Relaxed structures: Al0.125Ga0.875As0.9375P0.0625/In0.5Al0.3125Ga0.1875P on In0.4375Al0.5625P(001)

Each layer is strained to the substrate's lattice, and an alloy is one quasirandom cell.

Bulk Al0.125Ga0.875As0.9375P0.0625, strained in its (001) plane (2 Al, 15 As, 14 Ga and 1 P atoms), relaxed in r2SCAN+rVV10:
32
Lattice="7.9875 0 0 0 7.9875 0 0 0 11.2642" pbc="T T T"
Ga 0 0 0.704
Ga 3.993 0.043 0.664
Ga 3.993 3.95 0.664
Ga 0 3.993 0.704
As 2.005 0.006 2.1
As 5.982 0.008 2.1
As 2.006 3.987 2.099
As 5.98 3.986 2.099
Ga 1.998 1.997 3.52
Al 5.991 1.998 3.517
Ga 2.004 5.989 3.51
Ga 5.984 5.989 3.507
As 3.995 1.996 4.927
As 7.986 1.995 4.927
As 0 5.993 4.929
As 3.994 5.991 4.929
Al 0.002 0.008 6.349
Ga 3.993 0 6.341
Ga 0.001 3.987 6.343
Ga 3.992 3.993 6.338
As 2.003 0.009 7.758
As 5.985 0.01 7.757
As 2.004 3.986 7.756
As 5.984 3.985 7.755
Ga 2.045 1.998 9.193
Ga 5.943 1.998 9.192
Ga 2.001 5.99 9.151
Ga 5.987 5.991 9.151
As 0 1.997 10.559
P 3.994 1.998 10.562
As 0.001 5.99 10.558
As 3.992 5.989 10.561

Bulk In0.5Al0.3125Ga0.1875P, strained in its (001) plane (5 Al, 3 Ga, 8 In and 16 P atoms), relaxed in r2SCAN+rVV10:
32
Lattice="7.9875 0 0 0 7.9875 0 0 0 11.3557" pbc="T T T"
Al 0.036 4.031 0.755
Al 3.961 4.026 0.762
In 0.038 7.949 0.763
Al 3.959 7.95 0.769
P 5.991 4.106 2.013
P 2 3.992 2.127
P 5.884 7.88 2.125
P 2.109 7.986 2.238
Al 2.027 2.027 3.506
In 5.952 2.032 3.494
Ga 2.027 5.957 3.494
Ga 5.956 5.957 3.483
P 7.984 5.987 4.742
P 0.105 1.994 4.85
P 3.992 5.882 4.855
P 3.877 2.105 4.967
In 0.036 4.029 6.334
Al 3.962 4.03 6.335
In 0.038 7.947 6.334
In 3.959 7.951 6.335
P 5.884 3.998 7.69
P 5.993 0.005 7.808
P 2.109 4.105 7.807
P 1.999 7.881 7.924
In 2.032 2.033 9.283
In 5.952 2.038 9.281
Ga 2.033 5.957 9.28
In 5.957 5.958 9.279
P 0.109 5.88 10.648
P 7.985 2.106 10.767
P 3.885 5.987 10.761
P 3.993 1.995 10.882

A superlattice of the two layers (12 Al, 23 As, 26 Ga, 10 In and 25 P atoms), relaxed in r2SCAN:
96
Lattice="7.9875 0 0 0 7.9875 0 0 0 33.9313" pbc="T T T"
Ga 0.015 4.011 0.638
Ga 0.015 7.972 0.632
Ga 3.982 7.972 0.646
Ga 3.981 4.011 0.668
As 5.997 0 2.049
As 1.99 4.016 2.089
As 5.999 3.995 2.057
As 1.994 7.967 2.08
Ga 1.995 1.997 3.48
Al 5.996 1.998 3.473
Ga 1.989 5.991 3.521
Ga 5.998 5.991 3.479
As 3.998 1.996 4.895
As 7.985 1.995 4.903
As 4.003 5.993 4.91
As 7.978 5.995 4.937
Ga 3.995 0.003 6.328
Al 7.987 0.016 6.342
Ga 3.995 3.992 6.324
Ga 7.986 3.982 6.343
As 2.002 0.01 7.752
As 5.986 0.012 7.755
As 2.006 3.986 7.756
As 5.981 3.984 7.759
Ga 2.042 1.995 9.196
Ga 5.944 1.995 9.197
Ga 1.999 5.994 9.16
Ga 5.988 5.994 9.161
P 3.994 1.991 10.566
As 7.985 1.995 10.576
As 0 5.992 10.583
As 3.992 5.997 10.574
Ga 3.995 3.945 11.927
Ga 3.995 0.049 11.958
Ga 7.984 0.005 12.004
Ga 7.984 3.989 11.998
As 2.007 0.018 13.401
As 5.977 0.014 13.413
As 2.024 3.974 13.374
As 5.96 3.977 13.385
Ga 2.013 2.008 14.839
Al 5.968 2.008 14.841
Ga 2.026 5.978 14.777
Ga 5.954 5.978 14.804
As 7.982 2.085 16.219
As 0.013 5.902 16.156
As 3.993 1.989 16.303
As 3.972 5.993 16.26
Al 0.018 4.019 17.698
Al 3.975 4.01 17.698
In 0.02 7.962 17.732
Al 3.973 7.965 17.721
P 5.988 4.081 18.981
P 2 3.99 19.06
P 5.877 7.894 19.108
P 2.111 -0.001 19.185
Ga 2.028 5.954 20.449
Ga 5.952 5.95 20.446
Al 2.028 2.027 20.463
In 5.951 2.03 20.494
P 7.986 5.983 21.71
P 0.115 1.993 21.83
P 3.988 5.877 21.826
P 3.866 2.105 21.947
In 0.039 4.029 23.32
Al 3.959 4.028 23.318
In 0.042 7.942 23.318
In 3.958 7.947 23.317
P 5.882 3.998 24.678
P 5.993 0.004 24.8
P 2.113 4.104 24.799
P 2.002 7.879 24.919
In 2.036 2.034 26.285
In 5.948 2.04 26.283
Ga 2.037 5.952 26.28
In 5.954 5.956 26.28
P 0.11 5.869 27.646
P 7.987 2.117 27.771
P 3.883 5.984 27.775
P 3.992 1.998 27.902
Al 0.039 4.035 29.134
In 0.042 7.948 29.102
Al 3.956 7.948 29.148
Al 3.96 4.029 29.151
P 5.996 4.119 30.402
P 1.997 3.999 30.532
P 5.903 7.87 30.478
P 2.088 0 30.608
In 5.979 2.018 31.841
Al 2.012 2.014 31.896
Ga 2.011 5.977 31.899
Ga 5.977 5.976 31.881
P 3.996 5.975 33.24
P 7.986 5.99 33.209
P 0.087 2 33.275
P 3.909 2.013 33.309
